Relaxed structures: amorphous Zr0.8Ga0.2O1.63N0.18 on 4H-SiC

The learned potential PET-MAD made the insulator by melting and quenching. DFT then relaxed each cell, the stacks only partly.

A periodic stack with two interfaces, and hydrogen caps where the channel is cut (C120Ga7H24N7O68Si120Zr28), relaxed in r2SCAN:
374
Lattice="9.2284 5.328 0 -9.2284 5.328 0 0 0 43.5237" pbc="T T T"
Si -9.216 5.333 0.017
Si 6.188 5.301 -0.001
Si -4.554 7.952 0.011
Si -1.489 7.993 0.042
Si 1.6 7.995 0.002
C -4.587 4.419 0.521
C -3.031 1.757 0.623
C 0.041 1.795 0.586
C -7.668 4.44 0.628
C -1.511 4.425 0.625
C 1.557 4.438 0.632
C 4.627 4.422 0.569
C -6.113 7.104 0.631
C -3.031 7.076 0.636
C 0.052 7.085 0.584
C 3.115 7.091 0.629
C -1.512 9.763 0.652
Si -3.068 1.773 2.51
Si 0.007 1.783 2.501
Si -7.687 4.438 2.514
Si -4.609 4.434 2.477
Si -1.534 4.437 2.512
Si 1.54 4.44 2.514
Si 4.614 4.436 2.497
Si -6.146 7.104 2.516
Si -3.07 7.095 2.517
Si 0.012 7.098 2.5
Si 3.083 7.101 2.513
Si -1.534 9.768 2.524
C -1.538 0.888 3.142
C 1.538 0.888 3.142
C -6.152 3.552 3.142
C -3.076 3.552 3.142
C 0 3.552 3.142
C 3.076 3.552 3.142
C 6.152 3.552 3.142
C -4.614 6.216 3.142
C -1.538 6.216 3.142
C 1.538 6.216 3.142
C 4.614 6.216 3.142
C 0 8.88 3.142
Si -1.538 0.888 5.036
Si 1.538 0.888 5.036
Si -6.152 3.552 5.036
Si -3.076 3.552 5.036
Si 0 3.552 5.036
Si 3.076 3.552 5.036
Si 6.152 3.552 5.036
Si -4.614 6.216 5.036
Si -1.538 6.216 5.036
Si 1.538 6.216 5.036
Si 4.614 6.216 5.036
Si 0 8.88 5.036
C -3.076 1.776 5.666
C 0 1.776 5.666
C 3.076 1.776 5.666
C -7.69 4.44 5.666
C -4.614 4.44 5.666
C -1.538 4.44 5.666
C 1.538 4.44 5.666
C 4.614 4.44 5.666
C 7.69 4.44 5.666
C -3.076 7.104 5.666
C 0 7.104 5.666
C 3.076 7.104 5.666
Si -3.076 1.776 7.554
Si 0 1.776 7.554
Si 3.076 1.776 7.554
Si -7.69 4.44 7.554
Si -4.614 4.44 7.554
Si -1.538 4.44 7.554
Si 1.538 4.44 7.554
Si 4.614 4.44 7.554
Si 7.69 4.44 7.554
Si -3.076 7.104 7.554
Si 0 7.104 7.554
Si 3.076 7.104 7.554
C 0 0 8.178
C -4.614 2.664 8.178
C -1.538 2.664 8.178
C 1.538 2.664 8.178
C 4.614 2.664 8.178
C -6.152 5.328 8.178
C -3.076 5.328 8.178
C 0 5.328 8.178
C 3.076 5.328 8.178
C 6.152 5.328 8.178
C -1.538 7.992 8.178
C 1.538 7.992 8.178
Si 0 0 10.071
Si -4.614 2.664 10.071
Si -1.538 2.664 10.071
Si 1.538 2.664 10.071
Si 4.614 2.664 10.071
Si -6.152 5.328 10.071
Si -3.076 5.328 10.071
Si 0 5.328 10.071
Si 3.076 5.328 10.071
Si 6.152 5.328 10.071
Si -1.538 7.992 10.071
Si 1.538 7.992 10.071
C -3.076 1.776 10.702
C 0 1.776 10.702
C 3.076 1.776 10.702
C -7.69 4.44 10.702
C -4.614 4.44 10.702
C -1.538 4.44 10.702
C 1.538 4.44 10.702
C 4.614 4.44 10.702
C 7.69 4.44 10.702
C -3.076 7.104 10.702
C 0 7.104 10.702
C 3.076 7.104 10.702
H -3.076 1.776 11.772
H 0 1.776 11.772
H 3.076 1.776 11.772
H -7.69 4.44 11.772
H -4.614 4.44 11.772
H -1.538 4.44 11.772
H 1.538 4.44 11.772
H 4.614 4.44 11.772
H 7.69 4.44 11.772
H -3.076 7.104 11.772
H 0 7.104 11.772
H 3.076 7.104 11.772
H -3.076 1.776 15.632
H 0 1.776 15.632
H 3.076 1.776 15.632
H -7.69 4.44 15.632
H -4.614 4.44 15.632
H -1.538 4.44 15.632
H 1.538 4.44 15.632
H 4.614 4.44 15.632
H 7.69 4.44 15.632
H -3.076 7.104 15.632
H 0 7.104 15.632
H 3.076 7.104 15.632
C -3.076 1.776 16.702
C 0 1.776 16.702
C 3.076 1.776 16.702
C -7.69 4.44 16.702
C -4.614 4.44 16.702
C -1.538 4.44 16.702
C 1.538 4.44 16.702
C 4.614 4.44 16.702
C 7.69 4.44 16.702
C -3.076 7.104 16.702
C 0 7.104 16.702
C 3.076 7.104 16.702
Si 0 0 17.333
Si -4.614 2.664 17.333
Si -1.538 2.664 17.333
Si 1.538 2.664 17.333
Si 4.614 2.664 17.333
Si -6.152 5.328 17.333
Si -3.076 5.328 17.333
Si 0 5.328 17.333
Si 3.076 5.328 17.333
Si 6.152 5.328 17.333
Si -1.538 7.992 17.333
Si 1.538 7.992 17.333
C 0 0 19.227
C -4.614 2.664 19.227
C -1.538 2.664 19.227
C 1.538 2.664 19.227
C 4.614 2.664 19.227
C -6.152 5.328 19.227
C -3.076 5.328 19.227
C 0 5.328 19.227
C 3.076 5.328 19.227
C 6.152 5.328 19.227
C -1.538 7.992 19.227
C 1.538 7.992 19.227
Si -3.076 1.776 19.85
Si 0 1.776 19.85
Si 3.076 1.776 19.85
Si -7.69 4.44 19.85
Si -4.614 4.44 19.85
Si -1.538 4.44 19.85
Si 1.538 4.44 19.85
Si 4.614 4.44 19.85
Si 7.69 4.44 19.85
Si -3.076 7.104 19.85
Si 0 7.104 19.85
Si 3.076 7.104 19.85
C -3.076 1.776 21.738
C 0 1.776 21.738
C 3.076 1.776 21.738
C -7.69 4.44 21.738
C -4.614 4.44 21.738
C -1.538 4.44 21.738
C 1.538 4.44 21.738
C 4.614 4.44 21.738
C 7.69 4.44 21.738
C -3.076 7.104 21.738
C 0 7.104 21.738
C 3.076 7.104 21.738
Si -1.538 0.888 22.369
Si 1.538 0.888 22.369
Si -6.152 3.552 22.369
Si -3.076 3.552 22.369
Si 0 3.552 22.369
Si 3.076 3.552 22.369
Si 6.152 3.552 22.369
Si -4.614 6.216 22.369
Si -1.538 6.216 22.369
Si 1.538 6.216 22.369
Si 4.614 6.216 22.369
Si 0 8.88 22.369
C -1.538 0.888 24.262
C 1.538 0.888 24.262
C -6.152 3.552 24.262
C -3.076 3.552 24.262
C 0 3.552 24.262
C 3.076 3.552 24.262
C 6.152 3.552 24.262
C -4.614 6.216 24.262
C -1.538 6.216 24.262
C 1.538 6.216 24.262
C 4.614 6.216 24.262
C 0 8.88 24.262
Si -0.003 1.778 24.89
Si 3.072 1.776 24.901
Si -4.62 4.442 24.918
Si -1.544 4.449 24.894
Si 1.532 4.444 24.896
Si 4.611 4.442 24.899
Si -3.077 7.101 24.902
Si -0.008 7.1 24.9
Si 3.079 7.106 24.895
Si 6.143 7.101 24.894
Si -1.545 9.761 24.9
Si 1.528 9.765 24.888
C -0.029 1.795 26.776
C 3.046 1.784 26.796
C 4.588 4.449 26.791
C 7.65 4.425 26.791
C -4.656 4.453 26.84
C -1.573 4.465 26.794
C 1.507 4.459 26.794
C -3.096 7.101 26.805
C -0.034 7.093 26.807
C 3.064 7.112 26.784
C 6.12 7.103 26.773
C 1.478 9.759 26.761
Si -1.584 2.676 27.344
Si 1.51 2.679 27.406
Si 4.59 2.675 27.405
Si -6.254 5.333 27.429
Si -3.118 5.338 27.449
Si -0.036 5.32 27.447
Si 3.056 5.339 27.397
Si 6.131 5.329 27.437
Si 9.166 5.341 27.392
Si -1.566 7.989 27.438
Si 1.514 7.983 27.375
Si 4.594 7.989 27.466
O -1.738 2.788 28.971
O 1.516 2.796 29.041
O 9.058 5.398 29.001
O 1.501 7.845 29.015
O -4.525 8.028 29.03
N -6.424 5.277 29.129
O 6.152 5.334 29.061
O 2.989 5.377 29.062
O -1.55 7.865 29.121
O -3.147 5.331 29.164
O -0.086 5.273 29.152
N 4.617 7.963 29.222
Ga -8.019 5.322 30.125
Ga 6.09 6.799 30.122
Ga 3.231 7.01 30.215
Zr -4.958 4.625 30.291
Zr 1.731 4.251 30.382
Zr 0.077 7.342 30.446
Zr -1.63 4.09 30.499
Zr -3.315 7.563 30.505
O 1.668 6.282 31.099
O 0.511 9.134 31.19
O -1.71 1.97 31.294
O -1.598 6.344 31.439
O -4.772 6.425 31.368
O 0.068 3.841 31.549
N 4.715 6.515 31.537
O -3.301 4.012 31.637
O 1.382 1.023 31.673
O -6.041 3.523 31.671
O 3.1 3.721 31.717
O 5.781 3.484 31.989
Ga -4.448 2.801 32.525
Zr -0.232 1.9 32.685
Zr 4.527 4.905 32.794
Zr 3.187 1.909 32.916
Zr 1.274 9.419 33.145
O -6.435 5.384 33.628
O -0.118 7.696 33.554
Zr -1.532 6.151 33.654
O 1.356 2.705 33.814
O 9.005 5.363 33.768
O 2.935 5.832 34.022
O -1.575 2.187 34.205
O -4.419 6.735 34.199
O -4.664 2.96 34.319
O 3.662 3.488 34.295
O 5.987 4.971 34.313
O -2.855 4.772 34.415
O -0.22 4.864 34.484
Zr 1.823 4.35 35.014
Zr -5.028 4.97 35.044
N 1.974 8.57 34.965
Zr -3.717 8.472 35.267
Zr 7.619 5.797 35.442
N -2.03 7.288 35.412
Zr 3.294 7.157 35.581
Zr -1.884 3.591 35.666
Zr 0.143 7.87 35.659
O 1.386 6.275 36.278
O -3.047 2.032 36.402
O -0.284 9.754 36.425
O -6.296 5.586 36.499
O -0.548 1.876 36.618
O 3.742 5.16 36.614
O 6.45 4.648 36.925
O 1.371 3.753 37
O -3.788 4.961 36.95
O -1.234 4.866 37.1
O -4.302 7.815 37.065
O 3.837 8.274 37.338
Zr -2.586 6.505 37.533
O -0.596 7.359 37.615
Ga -3.764 2.377 38.037
Zr 0.466 5.485 38.035
Zr 4.623 4.31 38.101
Zr 0.625 2.198 38.171
Zr -5.605 4.964 38.185
Zr -1.126 9.449 38.27
O -2.773 8.467 39.1
O -1.148 0.685 39.182
N -7.292 6.128 39.227
O 4.963 6.243 39.26
O -4.453 6.298 39.426
O -2.822 3.123 39.477
O 3.256 3.605 39.498
N 0.163 3.735 39.485
O -1.668 5.895 39.47
O 1.797 6.018 39.549
O 0.146 8.816 39.598
O -6.205 3.599 39.698
Zr 3.22 1.859 40.501
Ga -1.459 4.265 40.496
Zr 6.753 6.656 40.547
Zr 3.195 7.138 40.542
Zr -7.894 4.564 40.634
Zr -2.737 7.139 40.697
Ga 1.494 4.461 40.768
O -1.586 2.703 41.833
O 0.006 5.098 41.845
O -2.811 5.316 41.822
O 4.71 7.659 41.846
O 0.004 0.036 41.918
O 1.817 2.821 41.857
O 6.254 5.304 41.89
O 2.894 5.407 41.858
O -6.29 5.512 41.872
O -4.44 7.766 41.876
O -1.511 7.986 41.942
O 1.799 8.093 41.878
Si -1.51 2.666 43.515
Si 1.603 2.684 43.51
Si -6.144 5.344 43.507
Si -3.013 5.301 43.474
Si 0.021 5.292 43.489
Si 3.072 5.325 43.511
Si 4.664 7.928 43.478

A periodic stack with two interfaces, and hydrogen caps where the channel is cut (C120Ga7H24N7O68Si120Zr28), relaxed in r2SCAN:
374
Lattice="9.2284 5.328 0 -9.2284 5.328 0 0 0 43.7531" pbc="T T T"
Si -4.625 2.675 0.042
Si 4.61 2.679 0.017
Si -3.082 5.382 0.05
Si 6.105 5.351 0.014
Si 1.53 8.006 0.04
C -3.095 1.794 0.643
C -0.015 1.779 0.566
C 3.061 1.78 0.599
C 1.519 4.445 0.603
C -4.625 4.461 0.602
C -1.545 4.469 0.61
C 4.569 4.458 0.61
C 7.657 4.45 0.622
C -0.019 7.111 0.581
C 3.068 7.121 0.645
C 1.504 9.783 0.613
C -3.083 7.135 0.65
Si -3.078 1.78 2.52
Si -0.001 1.773 2.489
Si 3.071 1.775 2.5
Si -7.699 4.446 2.503
Si -4.617 4.444 2.508
Si -1.535 4.445 2.504
Si 1.535 4.438 2.502
Si 4.602 4.442 2.508
Si 7.688 4.441 2.508
Si -3.075 7.11 2.529
Si -0.006 7.103 2.497
Si 3.078 7.105 2.527
C -1.538 0.888 3.142
C 1.538 0.888 3.142
C -6.152 3.552 3.142
C -3.076 3.552 3.142
C 0 3.552 3.142
C 3.076 3.552 3.142
C 6.152 3.552 3.142
C -4.614 6.216 3.142
C -1.538 6.216 3.142
C 1.538 6.216 3.142
C 4.614 6.216 3.142
C 0 8.88 3.142
Si -1.538 0.888 5.036
Si 1.538 0.888 5.036
Si -6.152 3.552 5.036
Si -3.076 3.552 5.036
Si 0 3.552 5.036
Si 3.076 3.552 5.036
Si 6.152 3.552 5.036
Si -4.614 6.216 5.036
Si -1.538 6.216 5.036
Si 1.538 6.216 5.036
Si 4.614 6.216 5.036
Si 0 8.88 5.036
C -3.076 1.776 5.666
C 0 1.776 5.666
C 3.076 1.776 5.666
C -7.69 4.44 5.666
C -4.614 4.44 5.666
C -1.538 4.44 5.666
C 1.538 4.44 5.666
C 4.614 4.44 5.666
C 7.69 4.44 5.666
C -3.076 7.104 5.666
C 0 7.104 5.666
C 3.076 7.104 5.666
Si -3.076 1.776 7.554
Si 0 1.776 7.554
Si 3.076 1.776 7.554
Si -7.69 4.44 7.554
Si -4.614 4.44 7.554
Si -1.538 4.44 7.554
Si 1.538 4.44 7.554
Si 4.614 4.44 7.554
Si 7.69 4.44 7.554
Si -3.076 7.104 7.554
Si 0 7.104 7.554
Si 3.076 7.104 7.554
C 0 0 8.178
C -4.614 2.664 8.178
C -1.538 2.664 8.178
C 1.538 2.664 8.178
C 4.614 2.664 8.178
C -6.152 5.328 8.178
C -3.076 5.328 8.178
C 0 5.328 8.178
C 3.076 5.328 8.178
C 6.152 5.328 8.178
C -1.538 7.992 8.178
C 1.538 7.992 8.178
Si 0 0 10.071
Si -4.614 2.664 10.071
Si -1.538 2.664 10.071
Si 1.538 2.664 10.071
Si 4.614 2.664 10.071
Si -6.152 5.328 10.071
Si -3.076 5.328 10.071
Si 0 5.328 10.071
Si 3.076 5.328 10.071
Si 6.152 5.328 10.071
Si -1.538 7.992 10.071
Si 1.538 7.992 10.071
C -3.076 1.776 10.702
C 0 1.776 10.702
C 3.076 1.776 10.702
C -7.69 4.44 10.702
C -4.614 4.44 10.702
C -1.538 4.44 10.702
C 1.538 4.44 10.702
C 4.614 4.44 10.702
C 7.69 4.44 10.702
C -3.076 7.104 10.702
C 0 7.104 10.702
C 3.076 7.104 10.702
H -3.076 1.776 11.772
H 0 1.776 11.772
H 3.076 1.776 11.772
H -7.69 4.44 11.772
H -4.614 4.44 11.772
H -1.538 4.44 11.772
H 1.538 4.44 11.772
H 4.614 4.44 11.772
H 7.69 4.44 11.772
H -3.076 7.104 11.772
H 0 7.104 11.772
H 3.076 7.104 11.772
H -3.076 1.776 15.632
H 0 1.776 15.632
H 3.076 1.776 15.632
H -7.69 4.44 15.632
H -4.614 4.44 15.632
H -1.538 4.44 15.632
H 1.538 4.44 15.632
H 4.614 4.44 15.632
H 7.69 4.44 15.632
H -3.076 7.104 15.632
H 0 7.104 15.632
H 3.076 7.104 15.632
C -3.076 1.776 16.702
C 0 1.776 16.702
C 3.076 1.776 16.702
C -7.69 4.44 16.702
C -4.614 4.44 16.702
C -1.538 4.44 16.702
C 1.538 4.44 16.702
C 4.614 4.44 16.702
C 7.69 4.44 16.702
C -3.076 7.104 16.702
C 0 7.104 16.702
C 3.076 7.104 16.702
Si 0 0 17.333
Si -4.614 2.664 17.333
Si -1.538 2.664 17.333
Si 1.538 2.664 17.333
Si 4.614 2.664 17.333
Si -6.152 5.328 17.333
Si -3.076 5.328 17.333
Si 0 5.328 17.333
Si 3.076 5.328 17.333
Si 6.152 5.328 17.333
Si -1.538 7.992 17.333
Si 1.538 7.992 17.333
C 0 0 19.227
C -4.614 2.664 19.227
C -1.538 2.664 19.227
C 1.538 2.664 19.227
C 4.614 2.664 19.227
C -6.152 5.328 19.227
C -3.076 5.328 19.227
C 0 5.328 19.227
C 3.076 5.328 19.227
C 6.152 5.328 19.227
C -1.538 7.992 19.227
C 1.538 7.992 19.227
Si -3.076 1.776 19.85
Si 0 1.776 19.85
Si 3.076 1.776 19.85
Si -7.69 4.44 19.85
Si -4.614 4.44 19.85
Si -1.538 4.44 19.85
Si 1.538 4.44 19.85
Si 4.614 4.44 19.85
Si 7.69 4.44 19.85
Si -3.076 7.104 19.85
Si 0 7.104 19.85
Si 3.076 7.104 19.85
C -3.076 1.776 21.738
C 0 1.776 21.738
C 3.076 1.776 21.738
C -7.69 4.44 21.738
C -4.614 4.44 21.738
C -1.538 4.44 21.738
C 1.538 4.44 21.738
C 4.614 4.44 21.738
C 7.69 4.44 21.738
C -3.076 7.104 21.738
C 0 7.104 21.738
C 3.076 7.104 21.738
Si -1.538 0.888 22.369
Si 1.538 0.888 22.369
Si -6.152 3.552 22.369
Si -3.076 3.552 22.369
Si 0 3.552 22.369
Si 3.076 3.552 22.369
Si 6.152 3.552 22.369
Si -4.614 6.216 22.369
Si -1.538 6.216 22.369
Si 1.538 6.216 22.369
Si 4.614 6.216 22.369
Si 0 8.88 22.369
C -1.538 0.888 24.262
C 1.538 0.888 24.262
C -6.152 3.552 24.262
C -3.076 3.552 24.262
C 0 3.552 24.262
C 3.076 3.552 24.262
C 6.152 3.552 24.262
C -4.614 6.216 24.262
C -1.538 6.216 24.262
C 1.538 6.216 24.262
C 4.614 6.216 24.262
C 0 8.88 24.262
Si 0.007 1.77 24.895
Si 3.075 1.778 24.914
Si -4.613 4.428 24.91
Si -1.538 4.442 24.899
Si 1.542 4.437 24.889
Si 4.616 4.428 24.889
Si -3.075 7.101 24.909
Si 0.002 7.105 24.907
Si 3.082 7.102 24.897
Si 6.153 7.102 24.877
Si -1.529 9.761 24.883
Si 1.54 9.766 24.897
C 0.024 1.756 26.802
C -7.667 4.426 26.784
C -4.6 4.398 26.821
C -1.528 4.434 26.804
C 1.555 4.432 26.773
C 4.632 4.405 26.778
C -6.152 7.102 26.831
C -3.067 7.087 26.804
C 0.017 7.102 26.804
C 3.104 7.08 26.795
C 6.174 7.08 26.756
C -1.509 9.744 26.755
Si -1.524 2.643 27.35
Si 6.185 5.287 27.327
Si 1.54 2.684 27.438
Si -6.131 5.312 27.426
Si -3.075 5.322 27.432
Si 0.023 5.331 27.413
Si 3.104 5.299 27.377
Si 4.649 7.926 27.444
Si -1.531 7.98 27.444
Si 1.573 7.975 27.417
Si 0.018 10.612 27.422
Si -4.597 7.963 27.468
O -1.508 2.603 29.026
O 6.218 5.234 28.964
O 0.13 5.317 29.032
O 3.149 5.262 29.028
O 1.698 8.055 29.049
O 1.365 2.812 29.131
O -6.119 5.309 29.069
O -3.154 5.269 29.078
O 4.829 7.723 29.118
O -4.622 7.888 29.109
O -1.576 8.046 29.058
N 0.026 10.606 29.189
Ga -0.026 1.732 29.824
Ga -1.363 9.505 30.107
Zr -2.945 3.622 30.322
Zr 1.813 9.584 30.319
Zr 1.519 4.862 30.366
Zr 4.966 5.91 30.401
Zr -4.546 6.667 30.702
O -1.425 4.029 31.449
O -4.296 4.672 31.396
O 6.571 4.694 31.427
O 3.248 5.627 31.441
O 0.032 8.988 31.379
O -3.226 1.893 31.541
O -6.541 5.839 31.543
O -0.112 1.456 31.627
O 0.426 5.965 31.833
O -2.755 6.887 31.807
O 1.673 3.57 31.917
O 2.557 8.535 31.95
O 4.197 2.661 32.183
Zr 0.802 7.692 32.742
Zr 1.79 1.764 32.842
Zr -1.48 5.386 32.881
Zr 7.522 6.311 32.895
Zr -5.347 4.474 33.155
Zr -3.146 8.458 33.158
Zr 2.999 4.74 33.272
O 4.86 4.714 33.728
O 7.612 4.51 33.825
O -3.306 4.895 33.845
O 2.146 6.388 34.046
O -1.048 7.229 33.951
N 0.24 1.093 34.136
O -6.044 6.044 34.181
O 1.397 8.878 34.345
O -0.762 4.225 34.39
O 2.232 3.167 34.488
O -2.235 1.999 34.586
O -4.998 3.096 34.573
O -3.554 7.569 34.991
Ga 2.659 7.726 35.232
Zr -0.101 9.961 35.217
Zr -2.878 3.674 35.4
Zr 0.115 2.656 35.499
Zr 3.685 2.14 35.835
Ga -1.825 7.187 35.905
O -1.453 8.953 36.561
O -0.173 6.522 36.713
O -0.372 0.748 36.797
O 1.706 2.222 36.757
O 1.389 9.403 36.755
O -1.161 3.51 36.879
O -4.064 3.521 37.026
O -2.625 5.785 37.011
O 2.717 7.148 36.952
O 4.257 3.449 37.167
O -5.63 5.884 37.245
Zr -7.662 5.796 37.768
O 5.606 5.843 37.815
Zr -0.743 5.08 38.147
Zr 7.492 5.071 38.094
Ga -4.077 5.194 38.112
Zr 0.876 7.784 38.126
Zr 4.23 7.466 38.239
Zr 4.6 4.271 38.925
O 1.155 5.68 38.881
O 0.197 9.683 38.985
O -0.842 7.149 39.199
O -4.323 3.71 39.44
N 6.503 3.789 39.637
O -4.283 6.598 39.567
N 2.404 8.15 39.581
O -1.524 1.034 39.661
O 0.083 3.507 39.653
O -2.155 5.045 39.657
O 4.031 6.062 39.792
O -7.509 6.253 39.783
O 2.999 3.506 39.932
Zr -2.37 7.079 40.396
Zr 1.448 4.701 40.592
Zr -0.219 1.903 40.844
Zr 1.498 9.647 40.813
Zr -5.825 7.01 40.87
Zr -3.083 3.81 41.022
Ga 7.344 4.665 41.149
Ga 3.209 7.188 41.106
N -0.167 10.551 41.917
N -1.647 2.739 42.022
O 1.542 2.698 42.034
N -6.27 5.314 41.97
O 0.094 5.309 42.037
O -4.636 2.7 42.105
O -3.068 5.479 42.127
O 2.866 5.537 42.093
O -4.571 7.915 42.136
O 1.658 8.019 42.148
O -1.644 8.071 42.081
O 6.032 5.367 42.158
Si -1.571 2.689 43.735
Si 1.53 2.678 43.727
Si -6.186 5.323 43.684
Si -0.003 5.335 43.673
Si 9.176 5.311 43.682
Si 3.033 5.363 43.745
Si -1.564 8.014 43.744
